Relaxed structures from a DFT study of interstitial H at the Σ3 (111)[1-10] symmetric tilt grain boundary in CsCl-type RhAl

They can include metastable forms and reference structures, such as a clean host or a free molecule. Learned potentials proposed many of the starting structures, and made any amorphous part.

A periodic cell (Al56HRh56), relaxed in r2SCAN with the first 20 atoms held:
113
Lattice="8.4246 0 0 4.2123 7.2959 0 0 0 24.8671" pbc="T T T"
Rh 2.106 1.216 0
Rh 6.318 1.216 0
Rh 4.212 4.864 0
Rh 8.425 4.864 0
Al 0 0 1.223
Al 4.212 0 1.223
Al 2.106 3.648 1.223
Al 6.318 3.648 1.223
Rh 4.212 2.432 1.934
Rh 8.425 2.432 1.934
Rh 6.318 6.08 1.934
Rh 10.531 6.08 1.934
Rh 4.212 2.432 22.933
Rh 8.425 2.432 22.933
Rh 6.318 6.08 22.933
Rh 10.531 6.08 22.933
Al 0 0 23.644
Al 4.212 0 23.644
Al 2.106 3.648 23.644
Al 6.318 3.648 23.644
Al 2.106 1.216 2.707
Al 6.319 1.216 2.707
Al 4.212 4.864 2.708
Al 8.425 4.864 2.707
Rh 0 -0.001 3.676
Rh 2.107 3.647 3.675
Rh 6.319 3.647 3.675
Rh 8.425 7.295 3.675
Al 4.213 2.431 4.474
Al 8.425 2.431 4.475
Al 6.319 6.079 4.475
Al 10.531 6.079 4.475
Rh 2.107 1.214 5.354
Rh 6.319 1.214 5.355
Rh 4.213 4.862 5.356
Rh 8.425 4.862 5.354
Al 2.107 3.645 6.21
Al 6.319 3.645 6.211
Al 4.213 7.293 6.212
Al 8.425 7.293 6.209
Rh 4.212 2.428 7.067
Rh 8.425 2.427 7.069
Rh 6.319 6.077 7.069
Rh 10.534 6.077 7.069
Al 2.108 1.212 7.945
Al 6.319 1.213 7.947
Al 4.214 4.859 7.949
Al 8.424 4.859 7.94
Rh 2.106 3.642 8.748
Rh 6.317 3.643 8.749
Rh 8.424 7.292 8.746
Rh 4.218 7.293 8.754
Al 4.212 2.429 9.704
Al 8.424 2.423 9.715
Al 6.315 6.075 9.715
Al 10.537 6.076 9.705
Rh 2.108 1.21 10.505
Rh 6.311 1.215 10.492
Rh 4.212 4.853 10.498
Rh 8.422 4.857 10.477
Al 6.331 3.649 11.201
Al 10.511 3.667 11.197
Al 8.446 7.259 11.189
Al 12.625 7.287 11.203
Rh 4.152 2.43 12.423
Rh 8.402 2.433 12.437
Rh 6.312 6.058 12.437
Rh 10.517 6.084 12.433
H 2.846 1.327 12.7
Al 6.318 3.642 13.663
Al 10.506 3.677 13.661
Al 8.456 7.24 13.668
Al 12.603 7.275 13.656
Rh 2.096 1.2 14.323
Rh 6.302 1.211 14.378
Rh 4.205 4.85 14.375
Rh 8.417 4.851 14.393
Al 4.208 2.427 15.169
Al 8.416 2.421 15.15
Al 6.31 6.068 15.153
Al 10.532 6.072 15.166
Rh 0.011 0.001 16.109
Rh 2.103 3.632 16.113
Rh 6.314 3.64 16.119
Rh 8.416 7.292 16.115
Al 2.108 1.21 16.93
Al 6.317 1.209 16.921
Al 4.21 4.859 16.92
Al 8.422 4.857 16.927
Rh 4.21 2.426 17.8
Rh 8.423 2.426 17.797
Rh 6.317 6.074 17.798
Rh 10.531 6.075 17.795
Al 2.105 3.644 18.656
Al 6.317 3.643 18.657
Al 4.212 7.292 18.655
Al 8.424 7.291 18.656
Rh 2.105 1.213 19.515
Rh 6.318 1.213 19.511
Rh 4.212 4.861 19.511
Rh 8.425 4.861 19.512
Al 4.212 2.43 20.393
Al 8.424 2.43 20.392
Al 6.318 6.077 20.392
Al 10.531 6.078 20.392
Rh 2.106 3.647 21.191
Rh 6.318 3.647 21.192
Rh 4.211 7.294 21.191
Rh 8.424 7.294 21.192
Al 2.106 1.215 22.161
Al 6.318 1.215 22.16
Al 4.212 4.863 22.16
Al 8.425 4.863 22.161

A periodic cell (Al56HRh56), relaxed in r2SCAN with the first 20 atoms held:
113
Lattice="8.4246 0 0 4.2123 7.2959 0 0 0 24.8671" pbc="T T T"
Rh 2.106 1.216 0
Rh 6.318 1.216 0
Rh 4.212 4.864 0
Rh 8.425 4.864 0
Al 0 0 1.223
Al 4.212 0 1.223
Al 2.106 3.648 1.223
Al 6.318 3.648 1.223
Rh 4.212 2.432 1.934
Rh 8.425 2.432 1.934
Rh 6.318 6.08 1.934
Rh 10.531 6.08 1.934
Rh 4.212 2.432 22.933
Rh 8.425 2.432 22.933
Rh 6.318 6.08 22.933
Rh 10.531 6.08 22.933
Al 0 0 23.644
Al 4.212 0 23.644
Al 2.106 3.648 23.644
Al 6.318 3.648 23.644
Al 2.106 1.217 2.704
Al 6.318 1.218 2.707
Al 4.212 4.866 2.706
Al 8.424 4.866 2.705
Rh 4.213 0.004 3.677
Rh 8.424 0.003 3.677
Rh 6.318 3.653 3.675
Rh 10.531 3.651 3.673
Al 4.212 2.437 4.477
Al 8.424 2.437 4.477
Al 6.318 6.083 4.472
Al 10.531 6.087 4.474
Rh 2.106 1.218 5.35
Rh 6.318 1.232 5.354
Rh 4.214 4.868 5.356
Rh 8.423 4.868 5.355
Al 4.215 0.009 6.215
Al 8.421 0.009 6.215
Al 6.318 3.646 6.214
Al 10.531 3.657 6.192
Rh 4.202 2.436 7.085
Rh 8.435 2.436 7.085
Rh 6.318 6.077 7.066
Rh 10.531 6.11 7.059
Al 2.106 1.185 7.918
Al 4.228 4.878 7.939
Al 8.409 4.878 7.938
Al 6.318 1.215 7.951
Rh 10.531 3.733 8.705
Rh 0.014 0.007 8.769
Rh 4.198 0.007 8.769
Rh 6.318 3.64 8.756
H 2.103 2.332 9.591
Al 4.244 2.415 9.743
Al 8.392 2.415 9.742
Al 6.318 6.047 9.722
Al 10.531 6.092 9.72
Rh 6.318 1.207 10.505
Rh 4.205 4.842 10.486
Rh 8.431 4.843 10.485
Rh 2.106 1.087 10.645
Al 6.318 3.642 11.225
Al 10.53 3.669 11.237
Al 8.465 7.25 11.231
Al 12.596 7.25 11.231
Rh 4.2 2.413 12.436
Rh 8.437 2.414 12.436
Rh 10.531 6.069 12.447
Rh 6.319 6.003 12.474
Al 2.106 3.615 13.675
Al 6.319 3.616 13.669
Al 4.219 7.269 13.673
Al 8.419 7.269 13.673
Rh 2.106 1.188 14.372
Rh 6.319 1.193 14.379
Rh 4.208 4.836 14.382
Rh 8.429 4.836 14.382
Al 4.212 2.407 15.156
Al 8.425 2.408 15.156
Al 6.318 6.053 15.156
Al 10.531 6.056 15.157
Rh 2.106 3.626 16.124
Rh 6.319 3.626 16.122
Rh 4.213 7.275 16.122
Rh 8.424 7.275 16.122
Al 2.106 1.197 16.92
Al 6.318 1.197 16.922
Al 4.212 4.844 16.922
Al 8.425 4.844 16.922
Rh 4.212 2.415 17.801
Rh 8.425 2.415 17.801
Rh 6.319 6.062 17.8
Rh 10.531 6.064 17.801
Al 2.106 3.634 18.658
Al 6.318 3.634 18.657
Al 4.213 7.282 18.657
Al 8.424 7.282 18.657
Rh 2.106 1.204 19.513
Rh 6.319 1.205 19.514
Rh 4.212 4.854 19.514
Rh 8.425 4.854 19.514
Al 4.212 2.424 20.392
Al 8.425 2.424 20.392
Al 6.318 6.072 20.392
Al 10.531 6.072 20.392
Rh 2.106 3.642 21.192
Rh 6.318 3.642 21.192
Rh 4.212 7.29 21.192
Rh 8.425 7.29 21.192
Al 2.106 1.214 22.159
Al 6.319 1.214 22.16
Al 4.212 4.862 22.16
Al 8.425 4.862 22.16

A slab (Al56HRh56), relaxed in r2SCAN with the first 20 atoms held:
113
Lattice="8.4246 0 0 4.2123 7.2959 0 0 0 36.31" pbc="T T F"
Rh 4.208 2.438 16.63
Rh 8.42 2.438 16.63
Rh 6.314 6.086 16.63
Rh 10.526 6.086 16.63
Al 4.208 0.006 17.323
Al 8.421 0.006 17.323
Al 6.314 3.654 17.323
Al 10.527 3.654 17.323
Rh 2.102 1.222 18.542
Rh 6.314 1.222 18.542
Rh 4.208 4.87 18.542
Rh 8.42 4.87 18.542
Al 4.208 0.006 19.759
Al 8.421 0.006 19.759
Al 6.314 3.654 19.759
Al 10.527 3.654 19.759
Rh 4.208 2.438 20.448
Rh 8.42 2.438 20.448
Rh 6.314 6.086 20.448
Rh 10.526 6.086 20.448
Rh 4.208 2.437 6.5
Rh 8.42 2.437 6.5
Rh 6.314 6.085 6.5
Rh 10.526 6.085 6.5
Al 4.208 0.006 7.134
Al 8.42 0.006 7.134
Al 6.314 3.654 7.134
Al 10.526 3.654 7.134
Rh 2.102 1.222 8.091
Rh 6.314 1.222 8.091
Rh 4.208 4.87 8.091
Rh 8.42 4.87 8.091
Al 4.208 2.438 8.887
Al 8.42 2.438 8.887
Al 6.314 6.086 8.887
Al 10.526 6.086 8.887
Rh 4.208 0.006 9.799
Rh 8.42 0.006 9.799
Rh 6.314 3.654 9.799
Rh 10.526 3.654 9.799
Al 2.102 1.221 10.591
Al 6.314 1.221 10.591
Al 4.208 4.869 10.591
Al 8.42 4.869 10.591
Rh 4.208 2.438 11.499
Rh 8.42 2.438 11.499
Rh 6.314 6.086 11.499
Rh 10.526 6.086 11.499
Al 4.208 0.005 12.319
Al 8.42 0.005 12.319
Al 6.314 3.653 12.319
Al 10.526 3.653 12.319
Rh 2.102 1.222 13.198
Rh 6.314 1.222 13.198
Rh 4.208 4.87 13.198
Rh 8.42 4.87 13.198
Al 4.208 2.437 14.073
Al 8.42 2.437 14.073
Al 6.314 6.085 14.073
Al 10.526 6.085 14.073
Rh 4.208 0.005 14.877
Rh 8.42 0.005 14.877
Rh 6.314 3.653 14.877
Rh 10.526 3.653 14.877
Al 2.102 1.222 15.833
Al 6.314 1.222 15.833
Al 4.208 4.87 15.833
Al 8.42 4.869 15.833
Al 2.101 1.222 21.245
Al 6.314 1.222 21.246
Al 4.208 4.87 21.245
Al 8.42 4.869 21.245
Rh 4.207 0.004 22.204
Rh 8.42 0.006 22.203
Rh 6.315 3.653 22.203
Rh 10.526 3.653 22.203
Al 4.208 2.438 23.009
Al 8.42 2.437 23.012
Al 6.314 6.085 23.011
Al 10.527 6.085 23.009
Rh 2.099 1.223 23.882
Rh 6.316 1.222 23.881
Rh 4.208 4.869 23.877
Rh 8.421 4.865 23.882
Al 4.208 0.005 24.749
Al 8.421 0.003 24.754
Al 6.313 3.654 24.754
Al 10.527 3.653 24.755
Rh 4.21 2.437 25.584
Rh 8.416 2.433 25.605
Rh 6.314 6.084 25.585
Rh 10.528 6.085 25.584
Al 2.105 1.219 26.474
Al 6.313 1.22 26.477
Al 4.204 4.865 26.473
Al 8.421 4.871 26.474
Rh 4.209 0.004 27.253
Rh 2.113 3.658 27.269
Rh 6.298 3.668 27.273
Rh 4.213 7.277 27.274
Al 4.213 2.434 28.291
Al 8.428 2.44 28.297
Al 6.325 6.09 28.326
Al 10.527 6.09 28.293
Rh 2.111 1.229 28.96
Rh 6.323 1.226 28.964
Rh 8.432 4.871 28.96
Rh 4.216 4.875 29.052
Al 4.215 0.006 29.811
Al 8.434 0.07 29.814
Al 6.38 3.63 29.814
Al 10.479 3.623 29.826
H 3.616 4.504 30.576

A slab (Al56HRh56), relaxed in r2SCAN with the first 20 atoms held:
113
Lattice="8.4246 0 0 4.2123 7.2959 0 0 0 36.31" pbc="T T F"
Rh 4.208 2.438 16.63
Rh 8.42 2.438 16.63
Rh 6.314 6.086 16.63
Rh 10.526 6.086 16.63
Al 4.208 0.006 17.323
Al 8.421 0.006 17.323
Al 6.314 3.654 17.323
Al 10.527 3.654 17.323
Rh 2.102 1.222 18.542
Rh 6.314 1.222 18.542
Rh 4.208 4.87 18.542
Rh 8.42 4.87 18.542
Al 4.208 0.006 19.759
Al 8.421 0.006 19.759
Al 6.314 3.654 19.759
Al 10.527 3.654 19.759
Rh 4.208 2.438 20.448
Rh 8.42 2.438 20.448
Rh 6.314 6.086 20.448
Rh 10.526 6.086 20.448
H 8.448 1.011 5.595
Rh 4.208 2.439 6.505
Rh 8.424 2.4 6.482
Rh 6.341 6.07 6.497
Rh 10.498 6.069 6.497
Al 4.207 0.008 7.136
Al 6.313 3.651 7.137
Al 10.528 3.652 7.138
Al 4.206 7.283 7.14
Rh 2.107 1.216 8.094
Rh 6.309 1.216 8.093
Rh 8.418 4.846 8.086
Rh 4.208 4.875 8.084
Al 4.208 2.44 8.891
Al 8.42 2.431 8.899
Al 6.314 6.08 8.889
Al 10.525 6.08 8.888
Rh 4.207 0.005 9.798
Rh 8.42 0.006 9.794
Rh 6.314 3.646 9.8
Rh 10.525 3.647 9.8
Al 2.102 1.216 10.595
Al 6.313 1.216 10.594
Al 4.207 4.868 10.588
Al 8.419 4.869 10.589
Rh 4.207 2.439 11.5
Rh 8.42 2.435 11.503
Rh 6.314 6.082 11.498
Rh 10.526 6.082 11.498
Al 4.207 0.004 12.319
Al 8.42 0.003 12.318
Al 6.313 3.651 12.321
Al 10.526 3.651 12.321
Rh 2.102 1.22 13.199
Rh 6.313 1.22 13.199
Rh 4.207 4.87 13.199
Rh 8.42 4.868 13.198
Al 4.208 2.437 14.074
Al 8.42 2.436 14.075
Al 6.314 6.084 14.073
Al 10.526 6.084 14.073
Rh 4.208 0.004 14.877
Rh 8.42 0.006 14.876
Rh 6.314 3.653 14.877
Rh 10.526 3.653 14.877
Al 2.102 1.222 15.835
Al 6.314 1.222 15.835
Al 4.208 4.87 15.835
Al 8.42 4.869 15.834
Al 2.102 1.222 21.247
Al 6.314 1.222 21.247
Al 4.208 4.87 21.247
Al 8.42 4.87 21.247
Rh 4.208 0.005 22.202
Rh 8.42 0.006 22.202
Rh 6.314 3.654 22.202
Rh 10.526 3.653 22.202
Al 4.208 2.438 23.013
Al 8.42 2.438 23.013
Al 6.314 6.085 23.013
Al 10.526 6.085 23.013
Rh 2.102 1.222 23.878
Rh 6.314 1.222 23.878
Rh 4.208 4.87 23.878
Rh 8.42 4.87 23.878
Al 4.208 0.006 24.754
Al 8.42 0.006 24.754
Al 6.314 3.654 24.754
Al 10.526 3.654 24.754
Rh 4.208 2.438 25.588
Rh 8.42 2.438 25.588
Rh 6.314 6.086 25.588
Rh 10.526 6.086 25.588
Al 2.102 1.222 26.476
Al 6.314 1.222 26.476
Al 4.208 4.87 26.476
Al 8.42 4.87 26.476
Rh 4.208 0.007 27.26
Rh 8.42 0.007 27.26
Rh 6.314 3.655 27.26
Rh 10.526 3.655 27.26
Al 4.208 2.439 28.317
Al 8.42 2.439 28.317
Al 6.314 6.087 28.317
Al 10.526 6.087 28.317
Rh 2.102 1.223 28.96
Rh 6.314 1.223 28.96
Rh 4.208 4.871 28.96
Rh 8.42 4.871 28.96
Al 4.208 0.006 29.819
Al 8.42 0.006 29.819
Al 6.314 3.654 29.819
Al 10.526 3.654 29.819

A slab (Al56HRh56), relaxed in r2SCAN with the first 20 atoms held:
113
Lattice="8.4246 0 0 4.2123 7.2959 0 0 0 36.31" pbc="T T F"
Rh 4.208 2.438 16.63
Rh 8.42 2.438 16.63
Rh 6.314 6.086 16.63
Rh 10.526 6.086 16.63
Al 4.208 0.006 17.323
Al 8.421 0.006 17.323
Al 6.314 3.654 17.323
Al 10.527 3.654 17.323
Rh 2.102 1.222 18.542
Rh 6.314 1.222 18.542
Rh 4.208 4.87 18.542
Rh 8.42 4.87 18.542
Al 4.208 0.006 19.759
Al 8.421 0.006 19.759
Al 6.314 3.654 19.759
Al 10.527 3.654 19.759
Rh 4.208 2.438 20.448
Rh 8.42 2.438 20.448
Rh 6.314 6.086 20.448
Rh 10.526 6.086 20.448
H 3.683 4.234 6.308
Rh 8.396 2.428 6.487
Rh 4.199 2.555 6.509
Rh 6.326 6.099 6.5
Rh 10.561 6.062 6.501
Al 4.224 0.013 7.104
Al 8.428 0.032 7.141
Al 6.342 3.662 7.149
Al 10.456 3.625 7.165
Rh 2.111 1.219 8.088
Rh 6.295 1.214 8.08
Rh 4.218 4.902 8.079
Rh 8.42 4.879 8.089
Al 4.21 2.44 8.895
Al 8.416 2.435 8.881
Al 6.319 6.091 8.893
Al 10.522 6.091 8.893
Rh 4.206 0.008 9.801
Rh 8.42 0.003 9.795
Rh 6.311 3.654 9.795
Rh 10.529 3.656 9.794
Al 2.101 1.223 10.591
Al 6.313 1.221 10.588
Al 4.208 4.871 10.597
Al 8.42 4.871 10.591
Rh 4.207 2.44 11.5
Rh 8.419 2.437 11.494
Rh 6.315 6.086 11.502
Rh 10.526 6.086 11.501
Al 4.208 0.006 12.32
Al 8.42 0.006 12.32
Al 6.314 3.653 12.32
Al 10.525 3.653 12.32
Rh 2.101 1.223 13.198
Rh 6.314 1.222 13.197
Rh 4.208 4.87 13.2
Rh 8.42 4.868 13.198
Al 4.208 2.437 14.074
Al 8.42 2.437 14.072
Al 6.314 6.085 14.075
Al 10.526 6.085 14.075
Rh 4.207 0.005 14.877
Rh 8.42 0.006 14.877
Rh 6.314 3.653 14.877
Rh 10.526 3.653 14.877
Al 2.102 1.222 15.834
Al 6.314 1.222 15.834
Al 4.208 4.87 15.835
Al 8.42 4.869 15.834
Al 2.102 1.222 21.247
Al 6.314 1.222 21.247
Al 4.208 4.87 21.247
Al 8.42 4.87 21.247
Rh 4.208 0.005 22.202
Rh 8.42 0.005 22.202
Rh 6.314 3.653 22.202
Rh 10.526 3.653 22.202
Al 4.208 2.437 23.013
Al 8.42 2.437 23.013
Al 6.314 6.085 23.013
Al 10.526 6.085 23.013
Rh 2.102 1.221 23.878
Rh 6.314 1.221 23.878
Rh 4.208 4.869 23.878
Rh 8.42 4.869 23.878
Al 4.208 0.005 24.753
Al 8.42 0.005 24.753
Al 6.314 3.654 24.753
Al 10.526 3.654 24.753
Rh 4.208 2.438 25.588
Rh 8.42 2.438 25.588
Rh 6.314 6.086 25.588
Rh 10.526 6.086 25.588
Al 2.102 1.222 26.476
Al 6.314 1.222 26.476
Al 4.208 4.87 26.476
Al 8.42 4.87 26.476
Rh 4.208 0.006 27.26
Rh 8.42 0.006 27.26
Rh 6.314 3.654 27.26
Rh 10.526 3.654 27.26
Al 4.208 2.438 28.317
Al 8.42 2.438 28.317
Al 6.314 6.086 28.317
Al 10.526 6.086 28.317
Rh 2.102 1.223 28.96
Rh 6.314 1.223 28.96
Rh 4.208 4.871 28.96
Rh 8.42 4.871 28.96
Al 4.208 0.006 29.819
Al 8.42 0.006 29.819
Al 6.314 3.654 29.819
Al 10.526 3.654 29.819
